Relaxed structures from a DFT study of a free-standing 0.59 nm thick (101) film of MoSi2 (I4/mmm); 6 atomic layers, both faces Si-terminated and cut 0.99 Å above the next Mo layer, with 7.4 F atoms/nm² adsorbed in an ordered layer on the top face

They can include metastable forms, forms that only their symmetry keeps from distorting, and reference structures, such as a clean host or a free molecule. Many lattices were held, and may come from another functional.

A film (1 F, 2 Mo and 4 Si atoms), relaxed in PBEsol:
7
Lattice="3.2033 0 0 1.6017 4.2253 0 0 0 20" pbc="T T F"
Si 1.759 2.826 7.588
Mo 3.36 1.051 8.497
Si 3.36 3.527 9.394
Si 1.759 1.723 10.365
Mo 1.759 4.182 11.362
Si 3.36 2.475 12.141
F 3.36 1.287 13.345

A film (1 F, 2 Mo and 4 Si atoms), relaxed in r2SCAN:
7
Lattice="3.2033 0 0 1.6017 4.2253 0 0 0 20" pbc="T T F"
Si 1.759 2.826 7.581
Mo 3.36 1.051 8.489
Si 3.36 3.523 9.39
Si 1.759 1.719 10.367
Mo 1.759 4.169 11.36
Si 3.36 2.464 12.142
F 3.36 1.319 13.362
